Relaxed surfaces of TaNbN2 (Pm)

Miller indices refer to the conventional cell with roughly a = 5.2 Å, b = 2.9 Å, c = 9.0 Å, beta = 90.0°. A slab's termination, or an adsorbate's site, needn't be the most stable one. Unless it was free, the lattice is the bulk crystal's, which may come from another functional.

A (100) slab (12 N, 6 Nb and 6 Ta atoms), relaxed in r2SCAN with the first 12 atoms held:
24
Lattice="2.9142 0 0 0 9.0274 0 0 0 23.7364" pbc="T T F"
Ta 0 0.001 10.06
Ta 1.457 3.009 10.07
Nb 1.457 6.015 10.056
N 0 4.497 10.641
N 0 1.769 11.072
N 0 7.272 11.07
Nb 1.457 1.507 12.678
Ta 0 4.512 12.675
Nb 1.457 7.524 12.664
N 0 0 13.249
N 0 2.762 13.71
N 0 6.269 13.678
Ta 0 4.507 7.395
N 0 0.005 7.648
Nb 1.457 1.503 7.643
Nb 1.457 7.531 7.644
N 0 2.857 8.512
N 0 6.166 8.477
Ta 0 0.011 15.293
Ta 1.457 2.974 15.365
Nb 1.457 6.06 15.357
N 0 4.502 15.809
N 0 1.746 16.189
N 0 7.297 16.172

A (110) slab (30 N, 15 Nb and 15 Ta atoms), relaxed in r2SCAN with the first 21 atoms held:
60
Lattice="5.9735 0 0 -0.0003 9.0274 0 0 0 27.8446" pbc="T T F"
Nb 3.834 3.012 12.252
Ta 0.857 4.515 12.258
Ta 3.846 6.019 12.259
N 1.358 0 12.538
N 1.733 2.759 12.747
N 1.761 6.265 12.763
Nb 0.138 1.503 13.525
Nb 0.149 7.52 13.531
Ta 3.127 9.026 13.526
N 3.634 4.531 13.81
N 4.008 1.755 14.019
N 4.01 7.258 14.02
Nb 2.413 3.012 14.796
Ta 5.409 4.515 14.802
Ta 2.425 6.019 14.803
N 5.91 0 15.082
N 0.312 2.759 15.291
N 0.34 6.265 15.307
Nb 4.689 1.503 16.069
Nb 4.701 7.52 16.075
Ta 1.705 9.026 16.07
N 4.119 9.026 7.603
Nb 3.046 1.414 8.535
Nb 3.066 7.599 8.545
Ta 5.908 9.014 8.514
N 0.909 1.692 8.908
N 0.431 4.519 8.866
N 0.909 7.306 8.932
Nb 5.318 2.977 9.683
Ta 5.336 6.05 9.686
Ta 2.164 4.518 9.761
N 2.814 0.001 10.05
N 3.135 2.791 10.208
N 3.16 6.238 10.234
Ta 4.582 0 11.004
Nb 1.565 1.508 10.977
Nb 1.579 7.518 10.991
N 5.042 4.533 11.276
N 5.441 1.77 11.483
N 5.443 7.245 11.487
N 2.226 4.529 16.338
N 2.596 1.748 16.558
N 2.599 7.266 16.557
Nb 1.004 2.997 17.332
Ta 4.009 4.514 17.321
Ta 1.025 6.031 17.335
N 4.483 0.002 17.659
N 4.871 2.766 17.804
N 4.909 6.258 17.815
Ta 0.309 9.022 18.598
Nb 3.208 1.551 18.655
Nb 3.229 7.487 18.661
N 0.892 4.529 18.841
N 1.132 1.747 19.123
N 1.136 7.258 19.132
Nb 5.489 3.061 19.765
Ta 2.689 4.533 19.831
Ta 5.499 5.977 19.753
N 3.589 2.838 20.264
N 3.617 6.212 20.289

A (10-2) slab (18 N, 9 Nb and 9 Ta atoms), relaxed in r2SCAN with the first 14 atoms held:
36
Lattice="2.9142 0 0 0 13.7931 0 0 0 25.2066" pbc="T T F"
Nb 1.457 3.943 10.931
N 0 12.844 10.863
Ta 0 0.979 11.508
N 0 10.246 11.798
N 0 7.442 11.885
Ta 1.457 11.815 12.079
N 0 3.999 12.545
Nb 1.457 8.86 12.651
Ta 0 5.911 13.212
N 0 1.37 13.493
N 0 12.357 13.578
Nb 1.457 2.958 13.778
Nb 1.457 0 14.344
N 0 8.901 14.276
N 0 3.03 7.615
Ta 0 4.844 8.081
N 0 0.391 8.448
N 0 11.373 8.583
Ta 1.457 1.937 8.675
N 0 7.966 9.18
Nb 1.457 12.733 9.187
Ta 0 9.851 9.783
N 0 5.311 10.002
N 0 2.501 10.209
Nb 1.457 7.003 10.283
Ta 0 10.855 14.993
N 0 3.423 15.289
N 0 6.286 15.289
Ta 1.457 7.865 15.472
N 0 0.171 15.919
Nb 1.457 4.821 15.941
Ta 0 2.003 16.692
N 0 8.49 16.934
Nb 1.457 12.853 17.035
N 0 11.315 17.189
Nb 1.457 9.854 17.536

A (102) slab (24 N, 12 Nb and 12 Ta atoms), relaxed in r2SCAN with the first 17 atoms held:
48
Lattice="2.9142 0 0 0 13.7936 0 0 0 28.2496" pbc="T T F"
Ta 1.457 5.916 11.707
Ta 0 8.87 12.274
N 0 2.408 12.649
N 0 13.406 12.55
Nb 1.457 11.817 12.837
N 0 5.863 13.299
Nb 1.457 0.982 13.404
Ta 0 3.941 13.974
N 0 8.508 14.275
N 0 11.265 14.368
Nb 1.457 6.906 14.549
N 0 0.927 15.016
Ta 1.457 9.859 15.119
Ta 0 12.813 15.687
N 0 3.555 15.963
N 0 6.35 16.062
Nb 1.457 1.966 16.25
N 0 0.694 7.561
N 0 3.462 7.646
Nb 1.457 13.061 7.856
Ta 1.457 2.169 8.28
N 0 6.827 8.297
Ta 0 4.974 8.884
N 0 9.442 9.2
N 0 12.187 9.156
Nb 1.457 7.818 9.371
N 0 1.92 9.925
Nb 1.457 10.756 9.986
Ta 0 13.756 10.533
N 0 4.56 10.886
N 0 7.312 10.978
Nb 1.457 2.953 11.143
N 0 10.777 11.615
N 0 9.755 16.714
Nb 1.457 4.901 16.796
Ta 0 7.843 17.471
N 0 12.466 17.656
N 0 1.444 17.815
Nb 1.457 10.874 17.929
N 0 4.773 18.388
Ta 1.457 0.002 18.593
Ta 0 2.952 19.136
N 0 10.398 19.442
Nb 1.457 5.921 19.491
N 0 7.416 19.756
Nb 1.457 8.904 20.023
N 0 13.652 20.081
Ta 0 11.872 20.762

A (20-1) slab (30 N, 15 Nb and 15 Ta atoms), relaxed in r2SCAN with the first 23 atoms held:
60
Lattice="2.9142 0 0 0 18.7925 0 0 0 27.9714" pbc="T T F"
Nb 1.457 0.723 11.629
N 0 6.707 11.684
N 0 17.909 11.759
Ta 1.457 11.562 12.045
Ta 0 3.611 12.46
N 0 10.093 12.664
Nb 1.457 14.454 12.866
N 0 1.642 12.969
N 0 12.833 13.007
Nb 1.457 6.507 13.286
Ta 0 17.348 13.706
N 0 5.02 13.911
Nb 1.457 9.395 14.134
N 0 15.38 14.189
N 0 7.789 14.264
Ta 1.457 1.442 14.55
Ta 0 12.284 14.965
N 0 18.766 15.168
Nb 1.457 4.335 15.371
N 0 2.713 15.512
N 0 10.315 15.474
Nb 1.457 15.18 15.79
Ta 0 7.228 16.211
Ta 0 5.002 7.472
N 0 3.163 8.006
Nb 1.457 7.884 8.489
Ta 0 18.71 8.736
N 0 6.333 8.922
N 0 9.336 8.882
N 0 16.889 9.235
Nb 1.457 10.793 9.279
Ta 1.457 2.896 9.464
Ta 0 13.735 9.911
N 0 1.369 10.113
Nb 1.457 5.727 10.389
N 0 4.119 10.526
N 0 11.843 10.499
Nb 1.457 16.632 10.727
Ta 0 8.69 11.13
N 0 15.103 11.363
N 0 13.702 16.394
Nb 1.457 18.066 16.632
N 0 5.254 16.682
N 0 16.46 16.747
Ta 1.457 10.189 17.058
Ta 0 2.152 17.486
N 0 8.701 17.716
Nb 1.457 13.051 17.937
N 0 0.17 17.951
N 0 11.407 17.971
Nb 1.457 5.01 18.285
Ta 0 15.843 18.689
N 0 3.571 18.992
Nb 1.457 7.778 18.98
N 0 13.944 19.096
N 0 6.337 19.198
Ta 1.457 18.569 19.563
N 0 17.225 20.072
Nb 1.457 2.624 20.234
N 0 1.179 20.43

A (010) slab (24 N, 12 Nb and 12 Ta atoms), relaxed in r2SCAN with the first 16 atoms held:
48
Lattice="5.2145 0 0 -0.0003 9.0274 0 0 0 26.5567" pbc="T T F"
Nb 2.601 1.504 11.821
Nb 5.207 3.012 11.821
Ta 0.006 6.019 11.821
Nb 2.614 7.52 11.821
N 3.185 0 13.278
N 1.006 1.755 13.278
N 3.614 2.759 13.278
N 0.577 4.531 13.278
Ta 2.611 4.515 13.278
N 3.646 6.265 13.278
N 1.008 7.258 13.278
Ta 5.211 9.026 13.278
Nb 2.601 1.504 14.735
Nb 5.207 3.012 14.735
Ta 0.006 6.019 14.735
Nb 2.614 7.52 14.735
N 0.948 1.767 7.618
N 0.956 7.225 7.613
Ta 0.02 9.011 7.623
N 3.301 9.022 7.587
Nb 2.601 1.45 8.843
Nb 2.626 7.56 8.84
Nb 0.005 2.922 8.906
Ta 0.02 6.108 8.922
Ta 0.004 0 10.398
N 1.011 1.756 10.394
N 3.595 2.761 10.364
N 0.597 4.53 10.358
Ta 2.607 4.517 10.36
N 3.629 6.27 10.376
N 1.013 7.255 10.394
N 3.193 9.026 10.38
N 3.205 0 16.209
N 0.987 1.753 16.189
N 3.618 2.76 16.163
N 0.584 4.53 16.172
Ta 2.616 4.516 16.157
N 3.65 6.265 16.162
N 0.992 7.257 16.18
Ta 5.207 9.026 16.196
Nb 2.615 1.592 17.641
Nb 2.614 7.432 17.645
Nb 5.205 3.06 17.71
Ta 0.013 5.966 17.712
N 3.555 2.74 18.937
Ta 2.63 4.524 18.929
N 3.589 6.297 18.93
N 0.693 4.527 18.966
